Relaxed crystal structures

PdTe15S7O52(SO4) (P1), relaxed in r2SCAN+rVV10:
{"group": "P1", "cell": {"a": 8.79, "b": 13.934, "c": 9.229, "alpha": 90.13, "beta": 91.45, "gamma": 90.35}, "sites": [["Pd", "1a", 0.1907, 0.1023, 0.016], ["Te", "1a", 0.2079, 0.0921, 0.4905], ["Te", "1a", 0.2002, 0.5959, 0.0011], ["Te", "1a", 0.2041, 0.5962, 0.5001], ["Te", "1a", 0.8082, 0.078, -0.0055], ["Te", "1a", 0.8052, 0.0856, 0.5083], ["Te", "1a", 0.7981, 0.586, 0.0013], ["Te", "1a", 0.8015, 0.5802, 0.4964], ["Te", "1a", 0.296, 0.4156, 0.2486], ["Te", "1a", 0.2938, 0.418, 0.7475], ["Te", "1a", 0.2958, 0.9219, 0.2386], ["Te", "1a", 0.2979, 0.9266, 0.7585], ["Te", "1a", 0.7009, 0.4047, 0.243], ["Te", "1a", 0.697, 0.4023, 0.7557], ["Te", "1a", 0.6967, 0.9091, 0.2487], ["Te", "1a", 0.6985, 0.901, 0.75], ["S", "1a", -0.001, 0.2407, 0.2023], ["S", "1a", 0.0234, 0.2298, 0.7338], ["S", "1a", -0.0072, 0.738, 0.2151], ["S", "1a", -0.0057, 0.7369, 0.7115], ["S", "1a", 0.5006, 0.2643, 0.4631], ["S", "1a", 0.4587, 0.248, 0.9527], ["S", "1a", 0.4925, 0.7638, 0.4605], ["S", "1a", 0.4939, 0.7609, 0.9656], ["O", "1a", 0.0008, 0.0419, 0.0722], ["O", "1a", 0.0104, 0.0455, 0.5465], ["O", "1a", 0.0014, 0.5462, 0.0475], ["O", "1a", 0.0052, 0.5438, 0.5489], ["O", "1a", 0.5037, 0.4537, 0.2868], ["O", "1a", 0.5014, 0.4497, 0.8064], ["O", "1a", 0.5004, 0.9554, 0.2998], ["O", "1a", 0.5072, 0.9545, 0.8062], ["O", "1a", 0.0003, 0.1728, 0.3233], ["O", "1a", 0.0483, 0.1478, 0.8387], ["O", "1a", -0.0066, 0.6633, 0.3282], ["O", "1a", -0.0009, 0.6638, 0.8271], ["O", "1a", 0.4749, 0.3049, 0.0853], ["O", "1a", 0.5054, 0.3405, 0.5756], ["O", "1a", 0.5029, 0.835, 0.0804], ["O", "1a", 0.4908, 0.8361, 0.578], ["O", "1a", 0.0037, 0.3408, 0.2511], ["O", "1a", 0.0209, 0.3231, 0.804], ["O", "1a", -0.01, 0.8347, 0.2738], ["O", "1a", -0.0117, 0.8343, 0.7679], ["O", "1a", 0.4157, 0.1456, -0.019], ["O", "1a", 0.5015, 0.1681, 0.5238], ["O", "1a", 0.4944, 0.6635, 0.0245], ["O", "1a", 0.4933, 0.6655, 0.5167], ["O", "1a", 0.1414, 0.2282, 0.1139], ["O", "1a", 0.1423, 0.2274, 0.623], ["O", "1a", 0.1313, 0.7273, 0.1263], ["O", "1a", 0.1323, 0.7277, 0.6214], ["O", "1a", 0.8618, 0.2252, 0.1085], ["O", "1a", 0.8713, 0.211, 0.664], ["O", "1a", 0.8539, 0.7223, 0.1193], ["O", "1a", 0.8543, 0.7178, 0.6196], ["O", "1a", 0.3593, 0.278, 0.3736], ["O", "1a", 0.3301, 0.2844, 0.8601], ["O", "1a", 0.3567, 0.7771, 0.3643], ["O", "1a", 0.353, 0.7774, 0.8782], ["O", "1a", 0.6379, 0.2749, 0.3713], ["O", "1a", 0.6017, 0.249, 0.8735], ["O", "1a", 0.6351, 0.7775, 0.3763], ["O", "1a", 0.6309, 0.7704, 0.8724], ["O", "1a", 0.2448, 0.4593, 0.4355], ["O", "1a", 0.2382, 0.4612, 0.9338], ["O", "1a", 0.237, 0.9569, 0.4298], ["O", "1a", 0.2394, 0.9722, 0.9406], ["O", "1a", 0.7766, 0.4439, 0.4283], ["O", "1a", 0.7665, 0.4462, 0.9404], ["O", "1a", 0.769, 0.9547, 0.4337], ["O", "1a", 0.7774, 0.942, 0.9353], ["O", "1a", 0.2749, 0.0588, 0.199], ["O", "1a", 0.2877, 0.0553, 0.6756], ["O", "1a", 0.2661, 0.5516, 0.1874], ["O", "1a", 0.2758, 0.5565, 0.6861], ["O", "1a", 0.7235, 0.0453, 0.175], ["O", "1a", 0.7452, 0.0376, 0.6887], ["O", "1a", 0.7414, 0.5421, 0.1866], ["O", "1a", 0.7383, 0.532, 0.6804]]}

OsTe16S7O56 (Pm), relaxed in r2SCAN+rVV10:
{"group": "Pm", "cell": {"a": 9.378, "b": 8.648, "c": 14.151, "beta": 90.21}, "sites": [["Os", "1a", 0.2008, 0, 0.2196], ["Te", "2c", -0.0085, 0.2146, 0.0912], ["Te", "2c", 0.5072, 0.1999, 0.0858], ["Te", "2c", -0.0021, 0.2038, 0.5875], ["Te", "2c", 0.4958, 0.204, 0.5893], ["Te", "2c", 0.2478, 0.2951, 0.41], ["Te", "2c", 0.7437, 0.2964, 0.4126], ["Te", "2c", 0.247, 0.2968, 0.9132], ["Te", "2c", 0.7563, 0.2958, 0.9076], ["S", "1a", 0.7171, 0, 0.2377], ["S", "1a", 0.2113, 0, 0.7345], ["S", "1a", 0.7121, 0, 0.7317], ["S", "1b", 0.4625, 0.5, 0.2661], ["S", "1b", 0.9546, 0.5, 0.2665], ["S", "1b", 0.4634, 0.5, 0.7693], ["S", "1b", 0.97, 0.5, 0.7627], ["O", "1a", 0.0692, 0, 0.0756], ["O", "1a", 0.5767, 0, 0.0445], ["O", "1a", 0.0508, 0, 0.5467], ["O", "1a", 0.5478, 0, 0.5477], ["O", "1b", 0.2983, 0.5, 0.4509], ["O", "1b", 0.7992, 0.5, 0.4532], ["O", "1b", 0.3053, 0.5, 0.9539], ["O", "1b", 0.8177, 0.5, 0.9472], ["O", "1a", 0.3514, 0, 0.1412], ["O", "1a", 0.8348, 0, 0.1682], ["O", "1a", 0.3253, 0, 0.6625], ["O", "1a", 0.8222, 0, 0.6573], ["O", "1b", 0.0688, 0.5, 0.338], ["O", "1b", 0.5716, 0.5, 0.3419], ["O", "1b", 0.0816, 0.5, 0.837], ["O", "1b", 0.5763, 0.5, 0.8426], ["O", "1a", 0.2745, 0, 0.336], ["O", "1a", 0.7704, 0, 0.3348], ["O", "1a", 0.2677, 0, 0.8306], ["O", "1a", 0.7735, 0, 0.8264], ["O", "1b", 0.011, 0.5, 0.1696], ["O", "1b", 0.5248, 0.5, 0.1722], ["O", "1b", 0.0298, 0.5, 0.6678], ["O", "1b", 0.5218, 0.5, 0.6738], ["O", "2c", 0.1054, 0.1808, 0.2239], ["O", "2c", 0.6289, 0.1414, 0.2225], ["O", "2c", 0.1217, 0.1413, 0.7211], ["O", "2c", 0.6216, 0.1413, 0.7207], ["O", "2c", 0.3718, 0.3586, 0.2772], ["O", "2c", 0.8643, 0.3593, 0.2782], ["O", "2c", 0.3735, 0.3586, 0.7814], ["O", "2c", 0.8802, 0.3586, 0.7744], ["O", "2c", 0.428, 0.2287, 0.4551], ["O", "2c", 0.925, 0.2268, 0.4549], ["O", "2c", 0.4239, 0.2171, 0.9561], ["O", "2c", 0.9312, 0.2111, 0.9521], ["O", "2c", 0.1724, 0.2803, 0.0467], ["O", "2c", 0.6824, 0.2814, 0.0396], ["O", "2c", 0.1778, 0.2715, 0.543], ["O", "2c", 0.6758, 0.2741, 0.5462]]}

PtTe16S7O56 (Pm), relaxed in r2SCAN+rVV10:
{"group": "Pm", "cell": {"a": 9.386, "b": 8.615, "c": 14.148, "beta": 90.11}, "sites": [["Pt", "1a", 0.194, 0, 0.2153], ["Te", "2c", -0.0101, 0.2183, 0.0925], ["Te", "2c", 0.5056, 0.2007, 0.0868], ["Te", "2c", -0.0007, 0.2046, 0.5865], ["Te", "2c", 0.495, 0.2044, 0.5888], ["Te", "2c", 0.25, 0.2927, 0.4074], ["Te", "2c", 0.743, 0.2955, 0.4129], ["Te", "2c", 0.2464, 0.2963, 0.9135], ["Te", "2c", 0.7563, 0.2949, 0.9081], ["S", "1a", 0.7173, 0, 0.2373], ["S", "1a", 0.2121, 0, 0.734], ["S", "1a", 0.7115, 0, 0.731], ["S", "1b", 0.4642, 0.5, 0.2643], ["S", "1b", 0.9544, 0.5, 0.2666], ["S", "1b", 0.4633, 0.5, 0.7703], ["S", "1b", 0.9708, 0.5, 0.7635], ["O", "1a", 0.0714, 0, 0.0791], ["O", "1a", 0.5751, 0, 0.0457], ["O", "1a", 0.0522, 0, 0.5466], ["O", "1a", 0.5489, 0, 0.5478], ["O", "1b", 0.3007, 0.5, 0.4477], ["O", "1b", 0.7997, 0.5, 0.4523], ["O", "1b", 0.305, 0.5, 0.9543], ["O", "1b", 0.8181, 0.5, 0.9478], ["O", "1a", 0.356, 0, 0.1424], ["O", "1a", 0.8359, 0, 0.1682], ["O", "1a", 0.3262, 0, 0.6619], ["O", "1a", 0.822, 0, 0.657], ["O", "1b", 0.0674, 0.5, 0.3384], ["O", "1b", 0.5731, 0.5, 0.3399], ["O", "1b", 0.0816, 0.5, 0.8382], ["O", "1b", 0.5756, 0.5, 0.8438], ["O", "1a", 0.2759, 0, 0.3357], ["O", "1a", 0.7699, 0, 0.3345], ["O", "1a", 0.269, 0, 0.8301], ["O", "1a", 0.7721, 0, 0.8261], ["O", "1b", 0.0132, 0.5, 0.1698], ["O", "1b", 0.5266, 0.5, 0.1702], ["O", "1b", 0.0318, 0.5, 0.6688], ["O", "1b", 0.5218, 0.5, 0.6749], ["O", "2c", 0.1024, 0.1875, 0.2254], ["O", "2c", 0.6299, 0.1423, 0.222], ["O", "2c", 0.123, 0.142, 0.7207], ["O", "2c", 0.621, 0.1419, 0.7201], ["O", "2c", 0.3738, 0.3579, 0.2749], ["O", "2c", 0.8642, 0.3587, 0.2769], ["O", "2c", 0.3732, 0.358, 0.7823], ["O", "2c", 0.8811, 0.358, 0.775], ["O", "2c", 0.4295, 0.2269, 0.4541], ["O", "2c", 0.9241, 0.2252, 0.4545], ["O", "2c", 0.4228, 0.2167, 0.9572], ["O", "2c", 0.9302, 0.2085, 0.953], ["O", "2c", 0.171, 0.2815, 0.0475], ["O", "2c", 0.6808, 0.2815, 0.0399], ["O", "2c", 0.1785, 0.2717, 0.5411], ["O", "2c", 0.6752, 0.2757, 0.5462]]}

CrTe16S7O56 (Pm), relaxed in r2SCAN+rVV10:
{"group": "Pm", "cell": {"a": 9.277, "b": 8.793, "c": 14.002, "beta": 90.04}, "sites": [["Cr", "1a", 0.2143, 0, 0.2378], ["Te", "2c", -0.0026, 0.203, 0.0893], ["Te", "2c", 0.5035, 0.1983, 0.0871], ["Te", "2c", -0.001, 0.2011, 0.5887], ["Te", "2c", 0.499, 0.2015, 0.5895], ["Te", "2c", 0.2493, 0.2988, 0.4111], ["Te", "2c", 0.7481, 0.2989, 0.4114], ["Te", "2c", 0.2484, 0.2988, 0.9116], ["Te", "2c", 0.7524, 0.299, 0.9088], ["S", "1a", 0.7149, 0, 0.2399], ["S", "1a", 0.2108, 0, 0.7383], ["S", "1a", 0.7125, 0, 0.7367], ["S", "1b", 0.4612, 0.5, 0.2619], ["S", "1b", 0.9606, 0.5, 0.263], ["S", "1b", 0.4624, 0.5, 0.7632], ["S", "1b", 0.9641, 0.5, 0.76], ["O", "1a", 0.051, 0, 0.0503], ["O", "1a", 0.5642, 0, 0.0433], ["O", "1a", 0.0483, 0, 0.5453], ["O", "1a", 0.5456, 0, 0.5454], ["O", "1b", 0.2963, 0.5, 0.4544], ["O", "1b", 0.7967, 0.5, 0.455], ["O", "1b", 0.2996, 0.5, 0.9544], ["O", "1b", 0.8052, 0.5, 0.9508], ["O", "1a", 0.3428, 0, 0.1569], ["O", "1a", 0.8338, 0, 0.1698], ["O", "1a", 0.3271, 0, 0.6665], ["O", "1a", 0.8259, 0, 0.6629], ["O", "1b", 0.0755, 0.5, 0.3359], ["O", "1b", 0.5763, 0.5, 0.3346], ["O", "1b", 0.0787, 0.5, 0.833], ["O", "1b", 0.5771, 0.5, 0.8363], ["O", "1a", 0.2778, 0, 0.3449], ["O", "1a", 0.7673, 0, 0.3383], ["O", "1a", 0.2653, 0, 0.836], ["O", "1a", 0.7708, 0, 0.8333], ["O", "1b", 0.0169, 0.5, 0.1657], ["O", "1b", 0.5165, 0.5, 0.1646], ["O", "1b", 0.0208, 0.5, 0.6628], ["O", "1b", 0.5197, 0.5, 0.6661], ["O", "2c", 0.1154, 0.1552, 0.2228], ["O", "2c", 0.6253, 0.1389, 0.2244], ["O", "2c", 0.1203, 0.1389, 0.724], ["O", "2c", 0.6213, 0.1388, 0.7239], ["O", "2c", 0.3701, 0.3611, 0.2759], ["O", "2c", 0.8695, 0.3613, 0.2764], ["O", "2c", 0.3718, 0.361, 0.7764], ["O", "2c", 0.8731, 0.3611, 0.7731], ["O", "2c", 0.4344, 0.2369, 0.454], ["O", "2c", 0.933, 0.2339, 0.4534], ["O", "2c", 0.4317, 0.2288, 0.9534], ["O", "2c", 0.9351, 0.2301, 0.9513], ["O", "2c", 0.182, 0.2683, 0.0469], ["O", "2c", 0.6851, 0.2715, 0.0442], ["O", "2c", 0.1836, 0.2657, 0.546], ["O", "2c", 0.6836, 0.2655, 0.547]]}

PbTe15S7O52(SO4) (P1), no spin, relaxed in r2SCAN+rVV10:
{"group": "P1", "cell": {"a": 8.881, "b": 13.91, "c": 9.242, "alpha": 90.2, "beta": 90.84, "gamma": 90.51}, "sites": [["Pb", "1a", 0.1965, 0.1005, 0.0051], ["Te", "1a", 0.2066, 0.0874, 0.4962], ["Te", "1a", 0.1994, 0.5932, 0.0019], ["Te", "1a", 0.2002, 0.5944, 0.4995], ["Te", "1a", 0.7959, 0.0786, -0.0007], ["Te", "1a", 0.8047, 0.0849, 0.5039], ["Te", "1a", 0.8001, 0.5866, 0.0032], ["Te", "1a", 0.8015, 0.5836, 0.4976], ["Te", "1a", 0.297, 0.4135, 0.2511], ["Te", "1a", 0.2952, 0.418, 0.7456], ["Te", "1a", 0.2968, 0.9162, 0.2539], ["Te", "1a", 0.3003, 0.9156, 0.7502], ["Te", "1a", 0.6988, 0.4058, 0.2476], ["Te", "1a", 0.6961, 0.407, 0.7525], ["Te", "1a", 0.6945, 0.9069, 0.2509], ["Te", "1a", 0.6988, 0.9024, 0.7463], ["S", "1a", -0.0042, 0.2443, 0.2073], ["S", "1a", 0.015, 0.2375, 0.7207], ["S", "1a", -0.0034, 0.7385, 0.2151], ["S", "1a", -0.0038, 0.738, 0.7128], ["S", "1a", 0.4981, 0.2612, 0.4628], ["S", "1a", 0.4694, 0.2536, 0.9525], ["S", "1a", 0.4996, 0.7533, 0.4604], ["S", "1a", 0.4971, 0.7606, 0.964], ["O", "1a", -0.0149, 0.0391, 0.0608], ["O", "1a", 0.0062, 0.0437, 0.5423], ["O", "1a", 0.0008, 0.5443, 0.0458], ["O", "1a", 0.0028, 0.543, 0.546], ["O", "1a", 0.5013, 0.4541, 0.2884], ["O", "1a", 0.4999, 0.4532, 0.8004], ["O", "1a", 0.5007, 0.9489, 0.31], ["O", "1a", 0.5049, 0.9545, 0.7882], ["O", "1a", 0.0014, 0.1735, 0.3243], ["O", "1a", 0.0284, 0.1609, 0.8353], ["O", "1a", -0.0032, 0.664, 0.3287], ["O", "1a", -0.0003, 0.6653, 0.8284], ["O", "1a", 0.4816, 0.315, 0.0805], ["O", "1a", 0.5012, 0.3359, 0.5769], ["O", "1a", 0.502, 0.8352, 0.0779], ["O", "1a", 0.4996, 0.8226, 0.5816], ["O", "1a", -0.0049, 0.3436, 0.2612], ["O", "1a", 0.0134, 0.3336, 0.7831], ["O", "1a", -0.0052, 0.8355, 0.2733], ["O", "1a", -0.0066, 0.836, 0.7682], ["O", "1a", 0.4396, 0.1503, -0.0073], ["O", "1a", 0.4979, 0.164, 0.5207], ["O", "1a", 0.4965, 0.6632, 0.0226], ["O", "1a", 0.5031, 0.6534, 0.5108], ["O", "1a", 0.1376, 0.2362, 0.1177], ["O", "1a", 0.1419, 0.2281, 0.6199], ["O", "1a", 0.1336, 0.7265, 0.1252], ["O", "1a", 0.1326, 0.7269, 0.6212], ["O", "1a", 0.8611, 0.2273, 0.1141], ["O", "1a", 0.8691, 0.2186, 0.6446], ["O", "1a", 0.859, 0.7228, 0.1212], ["O", "1a", 0.8578, 0.7203, 0.6217], ["O", "1a", 0.3599, 0.2753, 0.3719], ["O", "1a", 0.3356, 0.2798, 0.8622], ["O", "1a", 0.3625, 0.7675, 0.37], ["O", "1a", 0.3589, 0.7751, 0.874], ["O", "1a", 0.6352, 0.2734, 0.3715], ["O", "1a", 0.609, 0.2578, 0.8694], ["O", "1a", 0.6384, 0.7705, 0.3726], ["O", "1a", 0.6335, 0.7712, 0.8712], ["O", "1a", 0.2439, 0.4573, 0.4378], ["O", "1a", 0.2389, 0.4585, 0.9335], ["O", "1a", 0.2423, 0.9497, 0.4482], ["O", "1a", 0.2484, 0.9592, 0.935], ["O", "1a", 0.7657, 0.4466, 0.434], ["O", "1a", 0.7612, 0.4481, 0.9391], ["O", "1a", 0.7676, 0.9518, 0.4353], ["O", "1a", 0.7616, 0.9441, 0.9344], ["O", "1a", 0.2657, 0.0488, 0.2132], ["O", "1a", 0.2688, 0.0512, 0.6873], ["O", "1a", 0.2627, 0.5493, 0.1877], ["O", "1a", 0.2677, 0.555, 0.6868], ["O", "1a", 0.7125, 0.044, 0.1804], ["O", "1a", 0.7475, 0.0401, 0.6878], ["O", "1a", 0.7427, 0.5428, 0.1887], ["O", "1a", 0.7407, 0.5382, 0.6839]]}

PbTe23S12O84 (P1), relaxed in r2SCAN+rVV10:
{"group": "P1", "cell": {"a": 11.304, "b": 11.242, "c": 13.867, "alpha": 90.58, "beta": 90.38, "gamma": 76.17}, "sites": [["Pb", "1a", 0.9993, 0.198, 0.0037], ["Te", "1a", 0.0153, 0.1877, 0.3349], ["Te", "1a", 0.0162, 0.1915, 0.6637], ["Te", "1a", 0.5043, 0.6953, 0.0021], ["Te", "1a", 0.5063, 0.6928, 0.3335], ["Te", "1a", 0.5031, 0.6981, 0.6649], ["Te", "1a", 0.314, 0.4865, -0.0009], ["Te", "1a", 0.3118, 0.4883, 0.3328], ["Te", "1a", 0.3133, 0.4885, 0.6657], ["Te", "1a", 0.8165, 0.9795, 0.0033], ["Te", "1a", 0.8115, 0.9899, 0.3338], ["Te", "1a", 0.8216, 0.987, 0.6688], ["Te", "1a", 0.7332, 0.5582, 0.1676], ["Te", "1a", 0.7345, 0.5655, 0.5002], ["Te", "1a", 0.7259, 0.5673, 0.8287], ["Te", "1a", 0.2326, 0.0672, 0.1704], ["Te", "1a", 0.2435, 0.0621, 0.4997], ["Te", "1a", 0.2379, 0.0688, 0.8334], ["Te", "1a", 0.9375, 0.7558, 0.1689], ["Te", "1a", 0.9394, 0.7596, 0.4976], ["Te", "1a", 0.9415, 0.7522, 0.8354], ["Te", "1a", 0.442, 0.2572, 0.1673], ["Te", "1a", 0.4438, 0.2609, 0.4983], ["Te", "1a", 0.4463, 0.2597, 0.8323], ["S", "1a", 0.7564, 0.2419, 0.1391], ["S", "1a", 0.7625, 0.2391, 0.4772], ["S", "1a", 0.7735, 0.2434, 0.8133], ["S", "1a", 0.2562, 0.7378, 0.1429], ["S", "1a", 0.2567, 0.7423, 0.4737], ["S", "1a", 0.2565, 0.7405, 0.8082], ["S", "1a", 0.9849, 0.5067, 0.3094], ["S", "1a", 0.9867, 0.5109, 0.6397], ["S", "1a", 0.9787, 0.4883, 0.9684], ["S", "1a", 0.4959, 0.0088, 0.3084], ["S", "1a", 0.496, 0.0126, 0.6413], ["S", "1a", 0.4873, 0.0132, 0.9752], ["O", "1a", 0.956, 0.0296, 0.0381], ["O", "1a", 0.9582, 0.0429, 0.3614], ["O", "1a", 0.9644, 0.0448, 0.6976], ["O", "1a", 0.4525, 0.5482, 0.0328], ["O", "1a", 0.4523, 0.5486, 0.3666], ["O", "1a", 0.4543, 0.5501, 0.6962], ["O", "1a", 0.7943, 0.6991, 0.1973], ["O", "1a", 0.7937, 0.7087, 0.5303], ["O", "1a", 0.7932, 0.7038, 0.8637], ["O", "1a", 0.2995, 0.2052, 0.204], ["O", "1a", 0.2992, 0.207, 0.5301], ["O", "1a", 0.3001, 0.2105, 0.8625], ["O", "1a", 0.8318, 0.1727, 0.2154], ["O", "1a", 0.834, 0.1649, 0.5544], ["O", "1a", 0.8569, 0.1748, 0.8897], ["O", "1a", 0.3315, 0.6643, 0.2189], ["O", "1a", 0.3287, 0.6708, 0.5519], ["O", "1a", 0.3312, 0.6689, 0.885], ["O", "1a", 0.9234, 0.5554, 0.0537], ["O", "1a", 0.9123, 0.5824, 0.3858], ["O", "1a", 0.9146, 0.5839, 0.7173], ["O", "1a", 0.4147, 0.0884, 0.0515], ["O", "1a", 0.4247, 0.081, 0.3874], ["O", "1a", 0.4235, 0.085, 0.7191], ["O", "1a", 0.6578, 0.3402, 0.1761], ["O", "1a", 0.6633, 0.3362, 0.5148], ["O", "1a", 0.6762, 0.3386, 0.8541], ["O", "1a", 0.157, 0.8331, 0.1819], ["O", "1a", 0.1586, 0.8415, 0.5097], ["O", "1a", 0.1571, 0.8371, 0.8455], ["O", "1a", 0.0679, 0.3705, 0.9952], ["O", "1a", 0.0825, 0.4093, 0.3477], ["O", "1a", 0.0845, 0.4121, 0.676], ["O", "1a", 0.5832, 0.9139, 0.0132], ["O", "1a", 0.5975, 0.913, 0.3447], ["O", "1a", 0.5938, 0.9137, 0.6775], ["O", "1a", 0.834, 0.3044, 0.0775], ["O", "1a", 0.845, 0.2942, 0.4187], ["O", "1a", 0.8463, 0.2975, 0.7452], ["O", "1a", 0.3369, 0.796, 0.0838], ["O", "1a", 0.3399, 0.7969, 0.4139], ["O", "1a", 0.3363, 0.7977, 0.7471], ["O", "1a", 0.7047, 0.1576, 0.0775], ["O", "1a", 0.7084, 0.156, 0.4144], ["O", "1a", 0.7203, 0.1508, 0.7632], ["O", "1a", 0.2041, 0.6536, 0.0802], ["O", "1a", 0.2032, 0.658, 0.4128], ["O", "1a", 0.2041, 0.6548, 0.7474], ["O", "1a", 0.9016, 0.4513, 0.2491], ["O", "1a", 0.9026, 0.4571, 0.5789], ["O", "1a", 0.886, 0.4487, 0.9077], ["O", "1a", 0.4144, 0.9529, 0.2488], ["O", "1a", 0.4125, 0.9579, 0.5803], ["O", "1a", 0.4037, 0.9593, 0.9138], ["O", "1a", 0.0408, 0.5879, 0.2485], ["O", "1a", 0.042, 0.593, 0.5795], ["O", "1a", 0.0458, 0.5622, 0.9134], ["O", "1a", 0.5484, 0.0944, 0.2485], ["O", "1a", 0.5502, 0.0959, 0.5815], ["O", "1a", 0.5445, 0.0934, 0.9143], ["O", "1a", 0.1732, 0.0713, 0.3], ["O", "1a", 0.1723, 0.0755, 0.6252], ["O", "1a", 0.1662, 0.0847, 0.9556], ["O", "1a", 0.6603, 0.5722, 0.2911], ["O", "1a", 0.6609, 0.5814, 0.624], ["O", "1a", 0.6564, 0.5785, 0.9537], ["O", "1a", 0.9267, 0.83, 0.2926], ["O", "1a", 0.9336, 0.8336, 0.6228], ["O", "1a", 0.9297, 0.8193, 0.9617], ["O", "1a", 0.4338, 0.3382, 0.2895], ["O", "1a", 0.4339, 0.3366, 0.6224], ["O", "1a", 0.4374, 0.3375, 0.9554], ["O", "1a", 0.0834, 0.1818, 0.1427], ["O", "1a", 0.0859, 0.177, 0.4612], ["O", "1a", 0.0868, 0.1892, 0.7888], ["O", "1a", 0.5817, 0.6809, 0.1248], ["O", "1a", 0.5813, 0.6847, 0.4572], ["O", "1a", 0.5764, 0.6918, 0.7895], ["O", "1a", 0.8153, 0.9068, 0.1264], ["O", "1a", 0.8246, 0.9175, 0.458], ["O", "1a", 0.8374, 0.9102, 0.7924], ["O", "1a", 0.3205, 0.4108, 0.1209], ["O", "1a", 0.3237, 0.4151, 0.4564], ["O", "1a", 0.3281, 0.4154, 0.789]]}
